Relaxed structures from a DFT study of interstitial Na at the I2 stacking fault on (0001) in AlN (P63mc)

They can include metastable forms and reference structures, such as a clean host or a free molecule. Learned potentials proposed many of the starting structures, and made any amorphous part.

A guest at one site (Al120N120Na, charge +1), relaxed in r2SCAN:
241
Lattice="9.3213 -5.3817 0 0 10.7633 0 -1.5536 -0.8969 24.9637" pbc="T T T"
N 4.659 -2.685 1.857
N 7.768 -2.687 1.867
N 0.002 0.005 1.874
N 3.105 0.005 1.874
N 6.211 0.004 1.857
N 1.554 2.692 1.874
N 4.661 2.695 1.867
N 7.77 2.697 1.857
N 0.001 5.383 1.857
N 3.106 5.383 1.857
N 6.217 5.386 1.857
N 1.554 8.076 1.867
Al 6.208 -3.585 2.437
Al 4.662 -0.894 2.446
Al 7.766 -0.887 2.437
Al 6.22 1.797 2.437
Al 1.554 4.49 2.446
Al 4.663 4.494 2.437
Al 7.767 4.488 2.447
Al -0.004 7.175 2.437
Al 3.111 7.175 2.437
Al 1.554 -0.896 2.454
Al -0.002 1.799 2.454
Al 3.109 1.799 2.454
N 6.201 -3.583 4.335
N 7.76 -0.881 4.335
N 6.228 1.798 4.335
N 4.668 4.5 4.335
N -0.006 7.167 4.336
N 3.114 7.167 4.336
N 1.554 -0.905 4.37
N 4.66 -0.892 4.351
N -0.01 1.804 4.37
N 3.118 1.804 4.37
N 1.554 4.488 4.351
N 7.769 4.489 4.351
Al 4.652 -2.688 4.931
Al 7.735 -2.668 4.893
Al -0.004 0.002 4.935
Al 3.111 0.002 4.935
Al 6.211 0.012 4.931
Al 1.554 2.7 4.935
Al 4.694 2.714 4.893
Al 7.777 2.694 4.931
Al -0.005 5.378 4.931
Al 3.112 5.378 4.931
Al 6.218 5.393 4.931
Al 1.554 8.038 4.893
N 4.633 -2.682 6.837
N 7.673 -2.632 6.794
N 0.015 0.013 6.849
N 3.093 0.013 6.849
N 6.196 0.026 6.837
N 1.554 2.678 6.849
N 4.755 2.75 6.794
N 7.796 2.699 6.837
N -0.01 5.359 6.837
N 3.117 5.359 6.837
N 6.232 5.408 6.837
N 1.554 7.968 6.794
Al 1.554 -1.075 7.33
Al -0.158 1.889 7.33
Al 3.265 1.889 7.33
Al 6.175 -3.573 7.438
Al 4.656 -0.89 7.439
Al 7.739 -0.864 7.438
Al 6.254 1.809 7.438
Al 1.554 4.484 7.439
Al 4.69 4.517 7.438
Al 7.772 4.491 7.439
Al -0.01 7.14 7.438
Al 3.117 7.14 7.438
Na 1.554 0.901 8.303
N 6.21 -3.582 9.333
N 1.554 -0.928 9.328
N 4.678 -0.903 9.339
N 7.765 -0.89 9.333
N -0.031 1.816 9.328
N 3.138 1.816 9.328
N 6.219 1.799 9.333
N 1.554 4.509 9.339
N 4.664 4.492 9.333
N 7.751 4.479 9.339
N -0.001 7.176 9.333
N 3.108 7.176 9.333
Al 4.661 -2.695 9.944
Al 6.221 0.008 9.944
Al 7.768 2.687 9.944
Al -0.007 5.39 9.944
Al 3.114 5.39 9.944
Al 6.207 5.39 9.944
Al 7.75 -2.676 9.953
Al -0.059 -0.03 9.996
Al 3.167 -0.03 9.996
Al 4.679 2.705 9.953
Al 1.554 2.764 9.996
Al 1.554 8.056 9.953
N 4.658 -2.687 11.847
N 6.214 0.006 11.847
N 7.77 2.694 11.847
N -0.002 5.384 11.847
N 3.109 5.384 11.847
N 6.215 5.388 11.847
N 7.764 -2.684 11.853
N -0.004 0.002 11.867
N 3.111 0.002 11.867
N 1.554 2.7 11.868
N 4.665 2.697 11.853
N 1.554 8.072 11.852
Al 7.759 -4.475 12.476
Al 3.107 -1.8 12.476
Al 6.209 -1.787 12.467
Al 1.554 0.901 12.476
Al 4.67 0.906 12.476
Al 7.768 0.901 12.466
Al -0.009 3.597 12.476
Al 3.116 3.597 12.476
Al 6.219 3.595 12.467
Al 1.554 6.277 12.467
Al 4.661 6.283 12.466
Al 0 8.963 12.476
N 7.767 -4.48 14.371
N 3.107 -1.792 14.371
N 6.212 -1.789 14.367
N 1.554 0.901 14.37
N 4.662 0.902 14.371
N 7.768 0.901 14.366
N -0.002 3.592 14.371
N 3.109 3.592 14.371
N 6.216 3.593 14.367
N 1.554 6.28 14.367
N 4.661 6.282 14.366
N 0.001 8.972 14.371
Al 6.212 -3.582 14.983
Al 1.554 -0.894 14.985
Al 4.66 -0.893 14.984
Al 7.765 -0.892 14.983
Al -0.001 1.798 14.985
Al 3.108 1.798 14.985
Al 6.216 1.799 14.983
Al 1.554 4.488 14.984
Al 4.663 4.489 14.983
Al 7.768 4.489 14.983
Al 0.001 7.177 14.983
Al 3.107 7.177 14.983
N 6.214 -3.584 16.872
N 1.554 -0.893 16.873
N 4.66 -0.893 16.873
N 7.767 -0.893 16.872
N 0 1.798 16.873
N 3.107 1.798 16.873
N 6.215 1.798 16.872
N 1.554 4.488 16.873
N 4.662 4.489 16.872
N 7.768 4.489 16.872
N 0 7.178 16.872
N 3.107 7.178 16.872
Al 7.767 -4.481 17.471
Al 3.107 -1.791 17.471
Al 6.214 -1.79 17.471
Al 1.554 0.901 17.472
Al 4.661 0.901 17.471
Al 7.768 0.901 17.471
Al 0 3.592 17.471
Al 3.108 3.592 17.471
Al 6.215 3.592 17.471
Al 1.554 6.282 17.471
Al 4.661 6.282 17.471
Al 0 8.973 17.471
N 7.768 -4.481 19.363
N 3.107 -1.79 19.363
N 6.214 -1.79 19.364
N 1.554 0.9 19.363
N 4.661 0.901 19.363
N 7.768 0.901 19.364
N 0 3.591 19.363
N 3.107 3.591 19.363
N 6.215 3.592 19.364
N 1.554 6.282 19.364
N 4.661 6.282 19.364
N 0 8.973 19.363
Al 6.215 -3.584 19.958
Al 1.553 -0.893 19.958
Al 4.661 -0.893 19.958
Al 7.768 -0.893 19.958
Al 0 1.797 19.958
Al 3.107 1.797 19.958
Al 6.214 1.798 19.958
Al 1.554 4.488 19.958
Al 4.661 4.488 19.958
Al 7.768 4.489 19.958
Al 0 7.18 19.958
Al 3.107 7.179 19.958
N 6.215 -3.585 21.853
N 1.553 -0.893 21.853
N 4.66 -0.893 21.853
N 7.768 -0.894 21.853
N 0 1.796 21.853
N 3.106 1.797 21.853
N 6.214 1.798 21.853
N 1.554 4.488 21.853
N 4.661 4.488 21.853
N 7.769 4.489 21.853
N 0 7.18 21.853
N 3.107 7.179 21.853
Al 7.768 -4.481 22.445
Al 3.106 -1.789 22.442
Al 6.214 -1.791 22.442
Al 1.553 0.9 22.445
Al 4.66 0.901 22.442
Al 7.768 0.901 22.442
Al 0 3.59 22.442
Al 3.107 3.591 22.442
Al 6.216 3.592 22.442
Al 1.553 6.282 22.442
Al 4.661 6.283 22.442
Al 0 8.974 22.445
N 7.769 -4.481 24.345
N 3.104 -1.789 24.34
N 6.214 -1.791 24.34
N 1.553 0.9 24.345
N 4.66 0.902 24.34
N 7.769 0.9 24.34
N 0 3.588 24.34
N 3.108 3.591 24.34
N 6.217 3.593 24.34
N 1.553 6.282 24.34
N 4.661 6.283 24.34
N 0 8.974 24.345
Al 7.769 -6.274 24.932
Al 3.106 -3.583 24.922
Al 6.215 -3.584 24.928
Al 1.553 -0.893 24.932
Al 4.659 -0.893 24.922
Al 7.769 -0.895 24.922
Al 0 1.797 24.932
Al 3.107 1.797 24.928
Al 6.215 1.799 24.922
Al 1.553 4.487 24.922
Al 4.662 4.488 24.922
Al 0 7.18 24.928

A guest at one site (Al120N120Na, charge +1), relaxed in r2SCAN:
241
Lattice="9.3213 -5.3817 0 0 10.7633 0 -1.5536 -0.8969 24.9637" pbc="T T T"
N 4.659 -2.689 1.875
N 7.766 -2.689 1.875
N -0.002 0.002 1.875
N 3.105 0.002 1.874
N 6.212 0.002 1.875
N 1.551 2.693 1.875
N 4.659 2.693 1.875
N 7.766 2.693 1.875
N -0.002 5.384 1.875
N 3.105 5.384 1.875
N 6.212 5.384 1.875
N 1.551 8.074 1.875
Al 6.212 -3.586 2.469
Al 1.551 -0.895 2.469
Al 4.659 -0.895 2.469
Al 7.766 -0.895 2.469
Al -0.002 1.796 2.469
Al 3.105 1.796 2.469
Al 6.212 1.796 2.469
Al 1.551 4.487 2.469
Al 4.658 4.487 2.469
Al 7.765 4.487 2.469
Al -0.002 7.177 2.469
Al 3.105 7.177 2.469
N 6.212 -3.586 4.363
N 1.551 -0.895 4.363
N 4.659 -0.895 4.362
N 7.766 -0.895 4.363
N -0.002 1.796 4.364
N 3.105 1.796 4.362
N 6.212 1.796 4.363
N 1.551 4.487 4.363
N 4.658 4.487 4.363
N 7.765 4.486 4.363
N -0.003 7.177 4.363
N 3.105 7.178 4.364
Al 4.659 -2.689 4.952
Al 7.766 -2.689 4.954
Al -0.002 0.002 4.952
Al 3.105 0.002 4.952
Al 6.212 0.002 4.952
Al 1.552 2.693 4.952
Al 4.658 2.693 4.952
Al 7.765 2.693 4.954
Al -0.002 5.384 4.953
Al 3.105 5.384 4.954
Al 6.212 5.384 4.953
Al 1.551 8.074 4.952
N 4.659 -2.689 6.849
N -0.003 0.001 6.849
N 3.105 0.002 6.848
N 6.212 0.001 6.849
N 1.552 2.694 6.849
N 4.658 2.694 6.849
N 1.55 8.075 6.849
N 7.766 -2.689 6.851
N 7.765 2.692 6.851
N -0.002 5.384 6.85
N 3.105 5.384 6.851
N 6.212 5.384 6.85
Al 6.212 -3.586 7.436
Al 1.551 -0.895 7.433
Al 4.658 -0.895 7.433
Al 7.766 -0.895 7.436
Al 0 1.795 7.432
Al 3.105 1.796 7.433
Al 6.21 1.795 7.432
Al 1.551 4.487 7.436
Al 4.659 4.487 7.436
Al 7.765 4.487 7.436
Al -0.002 7.177 7.436
Al 3.105 7.18 7.432
N 6.213 -3.586 9.337
N 1.551 -0.895 9.333
N 4.658 -0.895 9.333
N 7.766 -0.896 9.337
N 0.003 1.793 9.331
N 3.105 1.796 9.333
N 6.206 1.793 9.331
N 1.551 4.488 9.337
N 4.658 4.488 9.337
N 7.765 4.486 9.337
N -0.004 7.177 9.337
N 3.105 7.184 9.331
Al 4.659 -2.687 9.915
Al 7.774 -2.693 9.91
Al -0.001 0.001 9.915
Al 3.105 0.002 9.914
Al 6.21 0.001 9.915
Al 1.553 2.692 9.915
Al 4.656 2.692 9.915
Al 7.757 2.688 9.91
Al -0.002 5.384 9.923
Al 3.105 5.393 9.91
Al 6.212 5.384 9.923
Al 1.551 8.077 9.915
N 4.663 -2.682 11.835
N 7.788 -2.702 11.823
N 0.001 -0.006 11.835
N 3.105 0.002 11.832
N 6.208 -0.006 11.835
N 1.56 2.694 11.835
N 4.649 2.694 11.835
N 7.743 2.68 11.823
N -0.003 5.384 11.842
N 3.105 5.41 11.823
N 6.212 5.384 11.842
N 1.546 8.082 11.835
Al 7.772 -4.491 12.434
Al 3.105 -1.789 12.426
Al 6.241 -1.809 12.394
Al 1.554 0.898 12.426
Al 4.656 0.898 12.426
Al 7.758 0.891 12.434
Al 0.008 3.588 12.434
Al 3.105 3.624 12.394
Al 6.201 3.588 12.434
Al 1.547 6.291 12.434
Al 4.662 6.291 12.434
Al -0.032 8.955 12.394
N 6.305 -1.846 14.307
N 3.104 3.698 14.307
N -0.096 8.918 14.307
N 7.784 -4.503 14.352
N 3.105 -1.775 14.358
N 1.566 0.891 14.357
N 4.643 0.891 14.358
N 7.747 0.878 14.352
N 0.024 3.584 14.352
N 6.184 3.584 14.352
N 1.542 6.307 14.352
N 4.667 6.307 14.352
Al 1.389 -0.988 14.864
Al 4.82 -0.988 14.864
Al 3.104 1.983 14.864
Al 6.241 -3.614 14.961
Al 7.805 -0.906 14.961
Al 0.003 1.793 14.963
Al 6.206 1.793 14.963
Al 1.541 4.527 14.961
Al 4.668 4.527 14.961
Al 7.725 4.476 14.961
Al -0.032 7.149 14.961
Al 3.104 7.185 14.963
Na 3.104 0.002 15.815
N 6.214 -3.588 16.855
N 1.522 -0.912 16.851
N 4.687 -0.911 16.851
N 7.768 -0.895 16.855
N -0.019 1.805 16.861
N 3.104 1.83 16.851
N 6.228 1.805 16.861
N 1.55 4.49 16.855
N 4.659 4.49 16.855
N 7.762 4.486 16.855
N -0.005 7.175 16.855
N 3.105 7.159 16.861
Al 7.758 -4.486 17.466
Al 3.105 -1.86 17.517
Al 6.23 -1.802 17.475
Al 1.492 0.933 17.517
Al 4.717 0.933 17.517
Al 7.772 0.896 17.466
Al -0.003 3.598 17.466
Al 3.104 3.611 17.475
Al 6.212 3.598 17.466
Al 1.545 6.276 17.466
Al 4.664 6.276 17.466
Al -0.021 8.961 17.475
N 7.765 -4.483 19.357
N 3.105 -1.796 19.378
N 6.214 -1.793 19.361
N 1.547 0.901 19.378
N 4.662 0.901 19.378
N 7.765 0.898 19.357
N -0.002 3.59 19.357
N 3.105 3.593 19.362
N 6.211 3.59 19.357
N 1.55 6.281 19.357
N 4.659 6.281 19.357
N -0.005 8.97 19.361
Al 6.212 -3.588 19.967
Al 1.545 -0.898 19.976
Al 4.665 -0.898 19.976
Al 7.767 -0.894 19.967
Al -0.013 1.802 19.976
Al 3.105 1.803 19.976
Al 6.222 1.802 19.977
Al 1.549 4.488 19.967
Al 4.66 4.488 19.967
Al 7.763 4.488 19.967
Al -0.003 7.176 19.967
Al 3.105 7.165 19.976
N 6.212 -3.586 21.854
N 1.551 -0.895 21.859
N 4.659 -0.895 21.859
N 7.766 -0.894 21.854
N -0.005 1.797 21.859
N 3.105 1.797 21.858
N 6.214 1.797 21.859
N 1.551 4.487 21.855
N 4.659 4.487 21.855
N 7.765 4.487 21.855
N -0.002 7.177 21.855
N 3.105 7.175 21.859
Al 7.764 -4.483 22.461
Al 3.105 -1.793 22.461
Al 6.214 -1.793 22.46
Al 1.55 0.9 22.461
Al 4.659 0.9 22.461
Al 7.767 0.898 22.461
Al -0.003 3.591 22.461
Al 3.105 3.592 22.46
Al 6.212 3.591 22.461
Al 1.55 6.28 22.461
Al 4.66 6.28 22.461
Al -0.004 8.971 22.46
N 7.765 -4.483 24.349
N 3.105 -1.792 24.349
N 6.212 -1.792 24.348
N 1.551 0.899 24.349
N 4.659 0.899 24.349
N 7.766 0.899 24.349
N -0.002 3.59 24.349
N 3.105 3.59 24.348
N 6.212 3.59 24.349
N 1.551 6.28 24.349
N 4.659 6.28 24.349
N -0.003 8.971 24.348
Al 7.765 -6.277 24.948
Al 3.105 -3.586 24.947
Al 6.212 -3.586 24.948
Al 1.551 -0.895 24.947
Al 4.659 -0.895 24.947
Al 7.766 -0.895 24.948
Al -0.003 1.796 24.947
Al 3.105 1.796 24.947
Al 6.212 1.796 24.947
Al 1.551 4.487 24.948
Al 4.658 4.487 24.948
Al -0.002 7.177 24.948

A guest at one site (Al120N120Na, charge +1), relaxed in r2SCAN:
241
Lattice="9.3213 -5.3817 0 0 10.7633 0 -1.5536 -0.8969 24.9637" pbc="T T T"
N 4.662 -2.69 1.867
N 7.769 -2.691 1.867
N 0.001 0 1.869
N 3.108 0.001 1.873
N 6.215 0 1.869
N 1.555 2.691 1.873
N 4.661 2.691 1.872
N 7.769 2.691 1.867
N 0.001 5.382 1.867
N 3.108 5.382 1.869
N 6.215 5.382 1.867
N 1.555 8.073 1.867
Al 6.215 -3.587 2.451
Al 1.554 -0.898 2.453
Al 4.663 -0.898 2.453
Al 7.77 -0.897 2.451
Al 0 1.794 2.453
Al 3.108 1.794 2.459
Al 6.217 1.794 2.453
Al 1.554 4.486 2.453
Al 4.662 4.486 2.453
Al 7.768 4.485 2.451
Al 0.001 7.176 2.451
Al 3.108 7.177 2.451
N 6.215 -3.587 4.348
N 7.77 -0.897 4.348
N 7.768 4.485 4.348
N 0.001 7.176 4.348
N 3.108 7.177 4.348
N 1.553 -0.899 4.353
N 4.664 -0.899 4.353
N -0.002 1.794 4.353
N 3.108 1.794 4.365
N 6.218 1.794 4.353
N 1.554 4.488 4.353
N 4.663 4.488 4.353
Al 4.662 -2.695 4.932
Al 7.765 -2.689 4.932
Al -0.002 -0.002 4.929
Al 3.108 -0.008 4.93
Al 6.219 -0.002 4.929
Al 1.547 2.695 4.93
Al 4.669 2.695 4.93
Al 7.773 2.693 4.932
Al -0.003 5.385 4.932
Al 3.108 5.386 4.929
Al 6.219 5.385 4.932
Al 1.554 8.068 4.932
N 4.663 -2.698 6.833
N 7.762 -2.687 6.833
N -0.004 -0.003 6.831
N 3.108 -0.015 6.836
N 6.221 -0.003 6.831
N 1.542 2.699 6.836
N 4.675 2.699 6.836
N 7.776 2.694 6.833
N -0.005 5.386 6.833
N 3.108 5.388 6.831
N 6.222 5.386 6.833
N 1.554 8.065 6.833
Al 6.215 -3.587 7.424
Al 1.541 -0.908 7.4
Al 4.676 -0.908 7.4
Al 7.772 -0.898 7.424
Al -0.016 1.788 7.4
Al 3.108 1.794 7.362
Al 6.232 1.788 7.4
Al 1.552 4.503 7.4
Al 4.665 4.503 7.4
Al 7.766 4.483 7.424
Al 0.001 7.176 7.424
Al 3.108 7.179 7.424
N 3.108 1.794 9.236
N 6.215 -3.587 9.328
N 1.527 -0.922 9.309
N 4.69 -0.922 9.309
N 7.774 -0.9 9.331
N -0.035 1.783 9.309
N 6.252 1.783 9.309
N 1.546 4.522 9.309
N 4.67 4.522 9.309
N 7.764 4.482 9.331
N 0.001 7.176 9.328
N 3.108 7.182 9.331
Al 3.108 -0.119 9.808
Al 1.451 2.751 9.808
Al 4.765 2.751 9.808
Al 4.669 -2.708 9.93
Al 7.75 -2.688 9.929
Al -0.01 -0.006 9.923
Al 6.227 -0.006 9.923
Al 7.788 2.694 9.93
Al -0.01 5.397 9.93
Al 3.108 5.395 9.923
Al 6.227 5.397 9.93
Al 1.548 8.055 9.93
Na 3.108 1.794 11.204
N 4.669 -2.694 11.841
N 7.762 -2.694 11.841
N -0.034 -0.02 11.841
N 6.251 -0.02 11.841
N 7.776 2.687 11.841
N 0.001 5.39 11.841
N 3.108 5.423 11.841
N 6.215 5.39 11.841
N 1.548 8.069 11.841
N 3.108 -0.069 11.873
N 1.495 2.726 11.873
N 4.721 2.726 11.873
Al 7.752 -4.479 12.462
Al 3.108 -1.835 12.474
Al 6.219 -1.811 12.462
Al 7.786 0.903 12.462
Al -0.035 3.609 12.474
Al 6.251 3.609 12.474
Al 1.541 6.291 12.462
Al 4.675 6.291 12.462
Al -0.003 8.952 12.462
Al 1.443 0.833 12.554
Al 4.773 0.833 12.554
Al 3.108 3.717 12.554
N 7.77 -4.481 14.367
N 3.108 -1.806 14.379
N 6.212 -1.794 14.367
N 1.543 0.89 14.41
N 4.674 0.89 14.41
N 7.768 0.901 14.367
N -0.009 3.594 14.379
N 3.108 3.602 14.41
N 6.226 3.594 14.379
N 1.552 6.276 14.367
N 4.664 6.276 14.367
N 0.005 8.969 14.367
Al 6.215 -3.588 14.987
Al 1.556 -0.916 15.005
Al 4.66 -0.916 15.005
Al 7.76 -0.892 14.991
Al -0.015 1.805 15.005
Al 3.108 1.794 14.999
Al 6.231 1.805 15.005
Al 1.537 4.493 15.005
Al 4.679 4.493 15.005
Al 7.778 4.49 14.991
Al 0.001 7.176 14.987
Al 3.108 7.165 14.991
N 6.215 -3.588 16.876
N 1.556 -0.901 16.886
N 4.661 -0.901 16.886
N 7.765 -0.894 16.879
N -0.002 1.797 16.886
N 3.108 1.794 16.881
N 6.219 1.797 16.886
N 1.55 4.486 16.886
N 4.666 4.486 16.886
N 7.773 4.487 16.879
N 0.001 7.176 16.876
N 3.108 7.171 16.879
Al 7.767 -4.484 17.485
Al 3.108 -1.799 17.487
Al 6.216 -1.795 17.485
Al 1.553 0.896 17.483
Al 4.663 0.896 17.483
Al 7.771 0.897 17.485
Al -0.004 3.591 17.487
Al 3.108 3.59 17.483
Al 6.22 3.591 17.487
Al 1.554 6.28 17.485
Al 4.663 6.28 17.485
Al 0 8.968 17.485
N 7.768 -4.485 19.372
N 3.108 -1.795 19.373
N 6.216 -1.794 19.372
N 1.554 0.897 19.371
N 4.662 0.897 19.371
N 7.77 0.897 19.372
N 0 3.589 19.373
N 3.108 3.588 19.371
N 6.217 3.589 19.373
N 1.554 6.28 19.372
N 4.662 6.28 19.372
N 0 8.969 19.372
Al 6.215 -3.588 19.972
Al 1.555 -0.897 19.97
Al 4.662 -0.897 19.97
Al 7.768 -0.896 19.972
Al 0.001 1.794 19.97
Al 3.108 1.794 19.969
Al 6.216 1.794 19.97
Al 1.554 4.485 19.97
Al 4.662 4.485 19.97
Al 7.769 4.485 19.972
Al 0.001 7.176 19.972
Al 3.108 7.175 19.972
N 6.216 -3.588 21.862
N 1.555 -0.896 21.86
N 4.662 -0.897 21.86
N 7.769 -0.897 21.861
N 0.001 1.794 21.86
N 3.108 1.794 21.86
N 6.215 1.794 21.86
N 1.555 4.485 21.86
N 4.662 4.485 21.86
N 7.769 4.485 21.862
N 0.001 7.176 21.862
N 3.108 7.176 21.861
Al 7.769 -4.484 22.455
Al 3.108 -1.793 22.454
Al 6.215 -1.793 22.454
Al 1.555 0.897 22.455
Al 4.661 0.897 22.454
Al 7.769 0.897 22.454
Al 0.001 3.588 22.454
Al 3.108 3.588 22.454
Al 6.215 3.588 22.454
Al 1.555 6.278 22.454
Al 4.662 6.279 22.454
Al 0.002 8.97 22.455
N 7.77 -4.484 24.348
N 3.108 -1.793 24.348
N 6.215 -1.793 24.347
N 1.555 0.897 24.348
N 4.661 0.897 24.347
N 7.769 0.897 24.347
N 0.001 3.587 24.348
N 3.108 3.587 24.347
N 6.216 3.588 24.347
N 1.555 6.278 24.347
N 4.662 6.279 24.347
N 0.002 8.97 24.348
Al 3.108 -3.587 24.935
Al 6.215 -3.588 24.935
Al -1.552 -0.897 24.936
Al 1.555 -0.896 24.938
Al 4.661 -0.896 24.936
Al 0.002 1.794 24.938
Al 3.108 1.794 24.938
Al 6.215 1.794 24.935
Al -1.552 4.485 24.935
Al 1.555 4.485 24.936
Al 4.662 4.485 24.935
Al 0.001 7.176 24.935

A guest at one site (Al120N120Na, charge +1), relaxed in r2SCAN:
241
Lattice="9.3213 -5.3817 0 0 10.7633 0 -1.5536 -0.8969 24.9637" pbc="T T T"
N 4.661 -2.69 1.87
N 7.768 -2.69 1.869
N 0 0.001 1.869
N 3.108 0.001 1.869
N 6.215 0.001 1.87
N 1.554 2.692 1.869
N 4.661 2.692 1.869
N 7.768 2.691 1.87
N 0 5.382 1.87
N 3.107 5.382 1.87
N 6.214 5.382 1.87
N 1.554 8.073 1.869
Al 6.215 -3.587 2.464
Al 1.554 -0.896 2.463
Al 4.661 -0.896 2.464
Al 7.768 -0.896 2.464
Al 0 1.795 2.463
Al 3.108 1.795 2.464
Al 6.214 1.795 2.464
Al 1.554 4.486 2.464
Al 4.661 4.485 2.464
Al 7.768 4.485 2.464
Al 0 7.176 2.464
Al 3.108 7.176 2.464
N 6.215 -3.587 4.358
N 1.554 -0.896 4.357
N 4.661 -0.897 4.358
N 7.768 -0.896 4.358
N 0 1.795 4.357
N 3.107 1.795 4.358
N 6.214 1.795 4.358
N 1.554 4.486 4.358
N 4.661 4.485 4.358
N 7.768 4.485 4.357
N 0 7.176 4.358
N 3.108 7.176 4.358
Al 4.661 -2.69 4.948
Al 7.768 -2.69 4.947
Al 0 0.001 4.946
Al 3.108 0 4.947
Al 6.215 0.001 4.948
Al 1.554 2.692 4.947
Al 4.661 2.692 4.948
Al 7.768 2.692 4.947
Al 0 5.382 4.948
Al 3.107 5.382 4.948
Al 6.214 5.382 4.947
Al 1.554 8.073 4.947
N 4.662 -2.69 6.846
N 7.769 -2.689 6.843
N 0 0.001 6.843
N 3.108 0 6.843
N 6.215 0.001 6.845
N 1.553 2.692 6.843
N 4.66 2.691 6.846
N 7.767 2.692 6.843
N 0 5.383 6.846
N 3.107 5.382 6.845
N 6.214 5.381 6.843
N 1.555 8.073 6.843
Al 6.217 -3.588 7.427
Al 1.554 -0.896 7.428
Al 4.662 -0.896 7.43
Al 7.768 -0.896 7.43
Al 0 1.795 7.428
Al 3.106 1.793 7.427
Al 6.214 1.794 7.43
Al 1.554 4.486 7.43
Al 4.661 4.486 7.43
Al 7.768 4.485 7.428
Al 0 7.179 7.427
Al 3.108 7.176 7.43
N 6.22 -3.59 9.326
N 1.554 -0.896 9.328
N 4.662 -0.897 9.332
N 7.769 -0.895 9.332
N 0 1.794 9.328
N 3.102 1.791 9.326
N 6.213 1.794 9.332
N 1.554 4.487 9.332
N 4.66 4.485 9.332
N 7.768 4.486 9.328
N 0 7.183 9.326
N 3.109 7.176 9.332
Al 4.669 -2.695 9.905
Al 7.77 -2.691 9.909
Al 0 0.001 9.909
Al 3.106 0 9.909
Al 6.215 0.001 9.917
Al 1.552 2.691 9.909
Al 4.653 2.687 9.905
Al 7.768 2.693 9.909
Al 0 5.392 9.905
Al 3.107 5.382 9.917
Al 6.216 5.381 9.909
Al 1.554 8.075 9.909
N 4.684 -2.703 11.817
N 7.777 -2.689 11.83
N 0 0.001 11.826
N 3.104 -0.007 11.83
N 6.215 0.001 11.836
N 1.545 2.693 11.83
N 4.638 2.679 11.817
N 7.763 2.699 11.83
N 0 5.409 11.817
N 3.107 5.382 11.836
N 6.218 5.374 11.83
N 1.559 8.08 11.83
Al 7.771 -4.485 12.42
Al 3.137 -1.81 12.388
Al 6.225 -1.795 12.429
Al 1.551 0.896 12.42
Al 4.654 0.89 12.429
Al 7.765 0.908 12.429
Al 0 3.623 12.388
Al 3.097 3.587 12.429
Al 6.185 3.571 12.388
Al 1.557 6.289 12.429
Al 4.668 6.271 12.429
Al 0 8.973 12.42
N 3.201 -1.847 14.301
N 6.242 -1.799 14.347
N 4.643 0.877 14.347
N 7.759 0.924 14.347
N 6.121 3.535 14.301
N 3.08 3.583 14.347
N 0 3.696 14.301
N 1.563 6.306 14.347
N 4.679 6.259 14.347
N 7.783 -4.493 14.352
N 1.539 0.889 14.352
N 0 8.987 14.352
Al 1.716 -0.99 14.859
Al 0 1.982 14.859
Al 7.606 4.392 14.859
Al 6.221 -3.591 14.957
Al 4.701 -0.907 14.955
Al 7.758 -0.856 14.955
Al 3.101 1.791 14.957
Al 6.185 1.766 14.955
Al 1.564 4.525 14.955
Al 4.621 4.474 14.955
Al 3.137 7.147 14.955
Al 0 7.183 14.957
Na 0 0.001 15.809
N 1.583 -0.913 16.845
N 4.664 -0.897 16.85
N 7.767 -0.893 16.85
N 0 1.828 16.845
N 6.212 1.792 16.85
N 1.555 4.489 16.85
N 4.658 4.485 16.85
N 7.739 4.469 16.845
N 3.11 7.174 16.85
N 6.198 -3.578 16.856
N 3.124 1.804 16.856
N 0 7.158 16.856
Al 7.709 -4.45 17.512
Al 3.126 -1.804 17.469
Al 6.214 -1.786 17.46
Al 1.613 0.932 17.512
Al 4.668 0.895 17.46
Al 7.762 0.893 17.46
Al 0 3.61 17.469
Al 3.108 3.596 17.46
Al 6.196 3.578 17.469
Al 1.56 6.275 17.46
Al 4.654 6.276 17.46
Al 0 8.902 17.512
N 7.764 -4.482 19.372
N 3.11 -1.795 19.356
N 6.215 -1.793 19.352
N 1.558 0.9 19.372
N 4.661 0.897 19.352
N 7.767 0.898 19.352
N 0 3.591 19.356
N 3.107 3.589 19.352
N 6.212 3.587 19.356
N 1.555 6.28 19.352
N 4.661 6.279 19.352
N 0 8.966 19.372
Al 6.204 -3.581 19.971
Al 1.56 -0.9 19.971
Al 4.663 -0.895 19.962
Al 7.766 -0.895 19.962
Al 0 1.802 19.971
Al 3.118 1.801 19.971
Al 6.214 1.792 19.962
Al 1.556 4.487 19.962
Al 4.659 4.486 19.962
Al 7.762 4.482 19.971
Al 0 7.164 19.971
Al 3.108 7.174 19.962
N 4.661 -0.896 21.849
N 7.768 -0.896 21.849
N 6.215 1.794 21.849
N 1.554 4.486 21.849
N 4.661 4.486 21.849
N 3.107 7.176 21.849
N 6.212 -3.586 21.854
N 1.555 -0.897 21.853
N 0 1.795 21.853
N 3.11 1.796 21.854
N 7.768 4.485 21.853
N 0 7.174 21.854
Al 7.767 -4.483 22.456
Al 3.109 -1.794 22.454
Al 6.214 -1.792 22.455
Al 1.555 0.898 22.456
Al 4.663 0.897 22.455
Al 7.767 0.897 22.455
Al 0 3.59 22.454
Al 3.108 3.59 22.455
Al 6.213 3.588 22.454
Al 1.555 6.278 22.455
Al 4.659 6.279 22.455
Al 0 8.969 22.456
N 7.768 -4.484 24.343
N 3.108 -1.793 24.343
N 6.215 -1.793 24.343
N 1.554 0.898 24.343
N 4.661 0.897 24.343
N 7.768 0.898 24.343
N 0 3.589 24.343
N 3.107 3.589 24.343
N 6.214 3.588 24.343
N 1.554 6.279 24.343
N 4.661 6.279 24.343
N 0 8.97 24.343
Al 7.768 -6.278 24.942
Al 3.108 -3.587 24.943
Al 6.214 -3.587 24.942
Al 1.554 -0.896 24.942
Al 4.661 -0.896 24.943
Al 7.768 -0.896 24.943
Al 0 1.795 24.942
Al 3.108 1.795 24.942
Al 6.215 1.795 24.943
Al 1.554 4.486 24.943
Al 4.661 4.485 24.943
Al 0 7.176 24.942
